Relaxed structures from a DFT study of the etch step *PtF3 + *F → PtF4(g) (the Pt is an adatom, and takes F from the terrace) on Pt(111) with 3.7 F per nm² on its terrace

They can include metastable forms and reference structures, such as a clean host or a free molecule. Learned potentials proposed many of the starting structures, and made any amorphous part.

A slab (F7Pt65), relaxed in r2SCAN+rVV10 with the first 32 atoms held:
72
Lattice="11.1024 0 0 -5.5512 9.615 0 0 0 22.5" pbc="T T F"
Pt 0 1.603 6
Pt 2.776 1.603 6
Pt 5.551 1.603 6
Pt 8.327 1.603 6
Pt -1.388 4.006 6
Pt 1.388 4.006 6
Pt 4.163 4.006 6
Pt 6.939 4.006 6
Pt -2.776 6.41 6
Pt 0 6.41 6
Pt 2.776 6.41 6
Pt 5.551 6.41 6
Pt -4.163 8.814 6
Pt -1.388 8.814 6
Pt 1.388 8.814 6
Pt 4.163 8.814 6
Pt 1.388 0.801 8.266
Pt 4.163 0.801 8.266
Pt 6.939 0.801 8.266
Pt 9.715 0.801 8.266
Pt 0 3.205 8.266
Pt 2.776 3.205 8.266
Pt 5.551 3.205 8.266
Pt 8.327 3.205 8.266
Pt -1.388 5.609 8.266
Pt 1.388 5.609 8.266
Pt 4.163 5.609 8.266
Pt 6.939 5.609 8.266
Pt -2.776 8.012 8.266
Pt 0 8.012 8.266
Pt 2.776 8.012 8.266
Pt 5.551 8.012 8.266
Pt 1.177 2.298 10.506
Pt 3.951 2.318 10.536
Pt 9.509 2.282 10.507
Pt -0.213 4.686 10.518
Pt 2.584 4.695 10.502
Pt 5.365 4.704 10.506
Pt -1.563 7.06 10.522
Pt 1.198 7.093 10.504
Pt 6.744 7.103 10.496
Pt -2.968 9.503 10.484
Pt -0.201 9.514 10.484
Pt 2.584 9.505 10.503
Pt 6.73 2.303 10.646
Pt 8.132 4.685 10.638
Pt 5.373 9.495 10.637
Pt 3.959 7.11 10.663
Pt 2.196 1.217 12.826
Pt -0.564 1.258 12.833
Pt 7.671 1.25 12.85
Pt 3.57 3.558 12.839
Pt 0.864 3.662 12.77
Pt -3.356 6.08 12.823
Pt -0.627 6.121 12.84
Pt 2.185 6.065 12.841
Pt 4.927 6.056 12.849
Pt -1.939 8.513 12.772
Pt 0.77 8.475 12.784
Pt 4.929 1.209 12.863
Pt 6.301 3.597 12.902
Pt -2.014 3.675 12.86
Pt 3.521 8.429 12.906
Pt -4.774 8.495 12.868
F 8.449 0.038 14.513
F -1.211 2.554 14.475
F 5.724 4.874 14.488
F -3.965 7.376 14.481
F 3.17 3.888 14.983
Pt 1.453 4.863 14.972
F -0.267 5.839 14.974
F 1.319 4.613 16.845

A slab (F7Pt65), relaxed in r2SCAN+rVV10 with the first 32 atoms held:
72
Lattice="11.1024 0 0 -5.5512 9.615 0 0 0 22.5" pbc="T T F"
Pt 0 1.603 6
Pt 2.776 1.603 6
Pt 5.551 1.603 6
Pt 8.327 1.603 6
Pt -1.388 4.006 6
Pt 1.388 4.006 6
Pt 4.163 4.006 6
Pt 6.939 4.006 6
Pt -2.776 6.41 6
Pt 0 6.41 6
Pt 2.776 6.41 6
Pt 5.551 6.41 6
Pt -4.163 8.814 6
Pt -1.388 8.814 6
Pt 1.388 8.814 6
Pt 4.163 8.814 6
Pt 1.388 0.801 8.266
Pt 4.163 0.801 8.266
Pt 6.939 0.801 8.266
Pt 9.715 0.801 8.266
Pt 0 3.205 8.266
Pt 2.776 3.205 8.266
Pt 5.551 3.205 8.266
Pt 8.327 3.205 8.266
Pt -1.388 5.609 8.266
Pt 1.388 5.609 8.266
Pt 4.163 5.609 8.266
Pt 6.939 5.609 8.266
Pt -2.776 8.012 8.266
Pt 0 8.012 8.266
Pt 2.776 8.012 8.266
Pt 5.551 8.012 8.266
Pt 1.168 2.266 10.482
Pt 3.926 2.269 10.493
Pt 9.487 2.272 10.506
Pt -0.251 4.686 10.527
Pt 2.531 4.715 10.529
Pt 5.321 4.676 10.503
Pt -1.626 7.068 10.522
Pt 1.156 7.068 10.509
Pt 6.703 7.07 10.511
Pt -2.985 9.448 10.53
Pt -0.219 9.49 10.494
Pt 2.547 9.487 10.513
Pt 6.706 2.289 10.645
Pt 3.938 7.101 10.644
Pt 5.348 9.48 10.636
Pt 8.108 4.665 10.653
Pt -0.623 1.227 12.834
Pt 2.126 1.24 12.833
Pt 4.854 1.226 12.845
Pt 0.765 3.593 12.786
Pt 3.479 3.573 12.804
Pt -3.421 6.024 12.843
Pt -0.636 6.001 12.849
Pt 4.833 6.007 12.845
Pt 0.729 8.432 12.776
Pt -2.052 8.512 12.815
Pt 7.612 1.225 12.856
Pt -2.071 3.637 12.889
Pt 6.223 3.572 12.898
Pt 2.104 5.926 12.875
Pt -4.858 8.45 12.882
Pt 3.473 8.389 12.889
F -1.288 2.513 14.502
F 5.568 4.782 14.511
F -4.127 7.273 14.48
F 2.839 9.611 14.505
F 1.775 6.287 15.006
Pt 0.068 7.29 14.971
F -1.622 8.304 14.958
F 0.031 7.241 16.862

A slab (F7Pt65), relaxed in r2SCAN+rVV10 with the first 32 atoms held:
72
Lattice="11.1024 0 0 -5.5512 9.615 0 0 0 22.5" pbc="T T F"
Pt 0 1.603 6
Pt 2.776 1.603 6
Pt 5.551 1.603 6
Pt 8.327 1.603 6
Pt -1.388 4.006 6
Pt 1.388 4.006 6
Pt 4.163 4.006 6
Pt 6.939 4.006 6
Pt -2.776 6.41 6
Pt 0 6.41 6
Pt 2.776 6.41 6
Pt 5.551 6.41 6
Pt -4.163 8.814 6
Pt -1.388 8.814 6
Pt 1.388 8.814 6
Pt 4.163 8.814 6
Pt 1.388 0.801 8.266
Pt 4.163 0.801 8.266
Pt 6.939 0.801 8.266
Pt 9.715 0.801 8.266
Pt 0 3.205 8.266
Pt 2.776 3.205 8.266
Pt 5.551 3.205 8.266
Pt 8.327 3.205 8.266
Pt -1.388 5.609 8.266
Pt 1.388 5.609 8.266
Pt 4.163 5.609 8.266
Pt 6.939 5.609 8.266
Pt -2.776 8.012 8.266
Pt 0 8.012 8.266
Pt 2.776 8.012 8.266
Pt 5.551 8.012 8.266
Pt 1.244 2.333 10.501
Pt 4.017 2.348 10.53
Pt 9.562 2.303 10.5
Pt -0.154 4.717 10.512
Pt 2.647 4.734 10.494
Pt 5.427 4.746 10.5
Pt -1.517 7.093 10.523
Pt 1.251 7.124 10.499
Pt 6.784 7.158 10.514
Pt -2.916 9.526 10.494
Pt -0.16 9.539 10.489
Pt 2.627 9.528 10.499
Pt 6.781 2.328 10.639
Pt 8.197 4.683 10.558
Pt 5.417 9.55 10.595
Pt 4.028 7.145 10.67
Pt 1.036 3.758 12.749
Pt -0.41 1.341 12.783
Pt 2.351 1.307 12.804
Pt 7.803 1.332 12.832
Pt 3.741 3.649 12.821
Pt -1.89 3.774 12.818
Pt -3.203 6.208 12.759
Pt -0.495 6.19 12.829
Pt 2.335 6.162 12.826
Pt 0.897 8.548 12.778
Pt -1.824 8.568 12.812
Pt 5.065 1.273 12.862
Pt 6.456 3.693 12.873
Pt 5.093 6.154 12.862
Pt 3.666 8.518 12.89
Pt -4.601 8.558 12.88
F -1.027 2.652 14.421
F 8.622 0.141 14.485
F 5.94 5.023 14.473
F -4.462 8.513 14.815
F 3.357 4.007 14.958
Pt 1.62 4.952 14.954
F -0.111 5.903 14.964
F 1.504 4.704 16.827

A slab (F3Pt64), relaxed in r2SCAN+rVV10 with the first 32 atoms held:
67
Lattice="11.1024 0 0 -5.5512 9.615 0 0 0 22.5" pbc="T T F"
Pt 0 1.603 6
Pt 2.776 1.603 6
Pt 5.551 1.603 6
Pt 8.327 1.603 6
Pt -1.388 4.006 6
Pt 1.388 4.006 6
Pt 4.163 4.006 6
Pt 6.939 4.006 6
Pt -2.776 6.41 6
Pt 0 6.41 6
Pt 2.776 6.41 6
Pt 5.551 6.41 6
Pt -4.163 8.814 6
Pt -1.388 8.814 6
Pt 1.388 8.814 6
Pt 4.163 8.814 6
Pt 1.388 0.801 8.266
Pt 4.163 0.801 8.266
Pt 6.939 0.801 8.266
Pt 9.715 0.801 8.266
Pt 0 3.205 8.266
Pt 2.776 3.205 8.266
Pt 5.551 3.205 8.266
Pt 8.327 3.205 8.266
Pt -1.388 5.609 8.266
Pt 1.388 5.609 8.266
Pt 4.163 5.609 8.266
Pt 6.939 5.609 8.266
Pt -2.776 8.012 8.266
Pt 0 8.012 8.266
Pt 2.776 8.012 8.266
Pt 5.551 8.012 8.266
Pt 1.363 2.387 10.477
Pt 4.137 2.394 10.495
Pt 9.674 2.375 10.496
Pt -0.043 4.779 10.5
Pt 2.759 4.8 10.486
Pt 5.521 4.795 10.49
Pt -1.442 7.18 10.503
Pt 1.345 7.177 10.496
Pt 6.885 7.197 10.532
Pt -2.823 9.584 10.522
Pt -0.056 9.597 10.494
Pt 2.732 9.589 10.494
Pt 6.914 2.364 10.559
Pt 8.301 4.759 10.557
Pt 4.123 7.235 10.568
Pt 5.527 9.614 10.577
Pt -0.071 1.531 12.718
Pt 1.352 3.983 12.718
Pt 5.373 1.525 12.819
Pt 8.08 1.538 12.778
Pt 2.691 1.557 12.763
Pt 4.058 3.945 12.812
Pt -1.604 3.965 12.795
Pt 6.748 3.959 12.823
Pt -0.134 6.331 12.78
Pt 2.633 6.316 12.814
Pt 5.421 6.301 12.809
Pt -2.911 6.353 12.794
Pt -1.5 8.737 12.79
Pt 1.206 8.712 12.753
Pt 3.978 8.651 12.818
Pt -4.276 8.724 12.86
F 9.011 0.379 14.392
F -0.601 2.894 14.364
F -4.246 8.746 14.801

A slab (F7Pt65), relaxed in r2SCAN+rVV10 with the first 32 atoms held:
72
Lattice="11.1024 0 0 -5.5512 9.615 0 0 0 22.5" pbc="T T F"
Pt 0 1.603 6
Pt 2.776 1.603 6
Pt 5.551 1.603 6
Pt 8.327 1.603 6
Pt -1.388 4.006 6
Pt 1.388 4.006 6
Pt 4.163 4.006 6
Pt 6.939 4.006 6
Pt -2.776 6.41 6
Pt 0 6.41 6
Pt 2.776 6.41 6
Pt 5.551 6.41 6
Pt -4.163 8.814 6
Pt -1.388 8.814 6
Pt 1.388 8.814 6
Pt 4.163 8.814 6
Pt 1.388 0.801 8.266
Pt 4.163 0.801 8.266
Pt 6.939 0.801 8.266
Pt 9.715 0.801 8.266
Pt 0 3.205 8.266
Pt 2.776 3.205 8.266
Pt 5.551 3.205 8.266
Pt 8.327 3.205 8.266
Pt -1.388 5.609 8.266
Pt 1.388 5.609 8.266
Pt 4.163 5.609 8.266
Pt 6.939 5.609 8.266
Pt -2.776 8.012 8.266
Pt 0 8.012 8.266
Pt 2.776 8.012 8.266
Pt 5.551 8.012 8.266
Pt -0.008 0.315 10.515
Pt 5.548 0.34 10.518
Pt -1.394 2.728 10.502
Pt 4.151 2.733 10.518
Pt 6.934 2.742 10.512
Pt -2.792 5.133 10.504
Pt 0.026 5.127 10.523
Pt 5.517 5.149 10.509
Pt 2.744 5.154 10.514
Pt -1.386 7.539 10.507
Pt 4.138 7.55 10.521
Pt 1.414 2.72 10.553
Pt -4.117 7.538 10.568
Pt 1.368 7.563 10.641
Pt 2.762 0.334 10.651
Pt 8.319 0.334 10.672
Pt 4.169 4.899 12.745
Pt -0.06 2.498 12.816
Pt 5.567 2.541 12.805
Pt -1.46 4.844 12.797
Pt 1.251 4.906 12.844
Pt 6.925 4.894 12.849
Pt -0.02 7.317 12.838
Pt 5.54 7.272 12.797
Pt 1.386 0.127 12.891
Pt 9.684 0.109 12.9
Pt 4.135 0.165 12.859
Pt 6.955 0.157 12.917
Pt 8.305 2.527 12.876
Pt 2.728 2.567 12.895
Pt -2.833 7.299 12.866
Pt 2.764 7.29 12.915
F 0.002 0.043 14.542
F 5.573 0.145 14.525
F -1.416 7.207 14.494
F 1.537 4.846 14.985
F 3.484 2.929 15.122
F 3.389 6.868 15.079
Pt 3.513 4.894 15.202
F 5.424 4.94 15.449

A slab (F7Pt65), relaxed in r2SCAN+rVV10 with the first 32 atoms held:
72
Lattice="11.1024 0 0 -5.5512 9.615 0 0 0 22.5" pbc="T T F"
Pt 0 1.603 6
Pt 2.776 1.603 6
Pt 5.551 1.603 6
Pt 8.327 1.603 6
Pt -1.388 4.006 6
Pt 1.388 4.006 6
Pt 4.163 4.006 6
Pt 6.939 4.006 6
Pt -2.776 6.41 6
Pt 0 6.41 6
Pt 2.776 6.41 6
Pt 5.551 6.41 6
Pt -4.163 8.814 6
Pt -1.388 8.814 6
Pt 1.388 8.814 6
Pt 4.163 8.814 6
Pt 1.388 0.801 8.266
Pt 4.163 0.801 8.266
Pt 6.939 0.801 8.266
Pt 9.715 0.801 8.266
Pt 0 3.205 8.266
Pt 2.776 3.205 8.266
Pt 5.551 3.205 8.266
Pt 8.327 3.205 8.266
Pt -1.388 5.609 8.266
Pt 1.388 5.609 8.266
Pt 4.163 5.609 8.266
Pt 6.939 5.609 8.266
Pt -2.776 8.012 8.266
Pt 0 8.012 8.266
Pt 2.776 8.012 8.266
Pt 5.551 8.012 8.266
Pt 2.77 0.332 10.518
Pt 8.333 0.335 10.518
Pt 1.383 2.714 10.506
Pt 6.948 2.745 10.515
Pt 0.016 5.125 10.498
Pt 2.791 5.111 10.488
Pt -2.764 5.152 10.513
Pt -4.177 7.548 10.507
Pt -1.387 7.541 10.505
Pt 1.394 7.54 10.522
Pt 5.548 0.31 10.641
Pt -1.418 2.74 10.601
Pt 4.231 2.719 10.579
Pt 5.512 5.167 10.561
Pt 4.131 7.557 10.563
Pt -0.007 0.332 10.675
Pt 1.382 4.881 12.72
Pt 6.934 0.049 12.841
Pt 2.771 2.486 12.798
Pt 6.975 4.94 12.82
Pt 2.826 7.239 12.842
Pt -2.777 7.275 12.811
Pt -0.031 7.281 12.817
Pt 1.371 0.102 12.899
Pt 4.187 0.086 12.881
Pt 9.748 0.116 12.913
Pt 0.017 2.542 12.901
Pt 5.543 2.528 12.874
Pt 8.372 2.562 12.856
Pt -1.379 4.943 12.868
Pt 4.234 4.897 12.884
Pt 5.596 7.304 12.864
F 2.798 0.032 14.534
F 8.36 0.039 14.502
F 6.911 2.521 14.508
F 3.65 4.619 15.014
F 2.206 6.906 14.977
Pt 1.707 4.994 15.199
F 1.269 3.11 15.305
F -0.178 5.406 15.329

A slab (F7Pt65), relaxed in r2SCAN+rVV10 with the first 32 atoms held:
72
Lattice="11.1024 0 0 -5.5512 9.615 0 0 0 22.5" pbc="T T F"
Pt 0 1.603 6
Pt 2.776 1.603 6
Pt 5.551 1.603 6
Pt 8.327 1.603 6
Pt -1.388 4.006 6
Pt 1.388 4.006 6
Pt 4.163 4.006 6
Pt 6.939 4.006 6
Pt -2.776 6.41 6
Pt 0 6.41 6
Pt 2.776 6.41 6
Pt 5.551 6.41 6
Pt -4.163 8.814 6
Pt -1.388 8.814 6
Pt 1.388 8.814 6
Pt 4.163 8.814 6
Pt 1.388 0.801 8.266
Pt 4.163 0.801 8.266
Pt 6.939 0.801 8.266
Pt 9.715 0.801 8.266
Pt 0 3.205 8.266
Pt 2.776 3.205 8.266
Pt 5.551 3.205 8.266
Pt 8.327 3.205 8.266
Pt -1.388 5.609 8.266
Pt 1.388 5.609 8.266
Pt 4.163 5.609 8.266
Pt 6.939 5.609 8.266
Pt -2.776 8.012 8.266
Pt 0 8.012 8.266
Pt 2.776 8.012 8.266
Pt 5.551 8.012 8.266
Pt 5.563 0.147 10.495
Pt -0.008 0.177 10.5
Pt 2.773 0.161 10.488
Pt -1.416 2.566 10.54
Pt 4.177 2.561 10.496
Pt -0.006 4.937 10.487
Pt 5.558 4.985 10.503
Pt -1.384 7.339 10.476
Pt -4.157 7.387 10.505
Pt 1.403 7.357 10.487
Pt 4.126 7.395 10.55
Pt 8.299 0.171 10.575
Pt 1.429 2.562 10.559
Pt 6.929 2.552 10.602
Pt -2.821 4.955 10.6
Pt 2.813 4.963 10.566
Pt -0.007 6.834 12.692
Pt -1.414 9.212 12.716
Pt 5.577 2.04 12.766
Pt -0.002 2.07 12.814
Pt 2.731 2.095 12.827
Pt -1.369 4.483 12.848
Pt 1.355 4.467 12.808
Pt 4.132 4.531 12.795
Pt -2.779 6.923 12.841
Pt 5.592 6.944 12.795
Pt -4.16 9.304 12.819
Pt 1.45 9.283 12.833
Pt 4.233 9.308 12.839
Pt 8.358 2.106 12.908
Pt 6.982 4.565 12.869
Pt 2.856 6.928 12.86
F 4.181 1.871 14.411
F 5.58 4.431 14.451
F 8.393 2.006 14.842
F 0.827 8.957 14.906
F 2.302 6.665 14.969
Pt 0.355 7.035 15.168
F -1.525 7.442 15.316
F -0.036 5.162 15.364
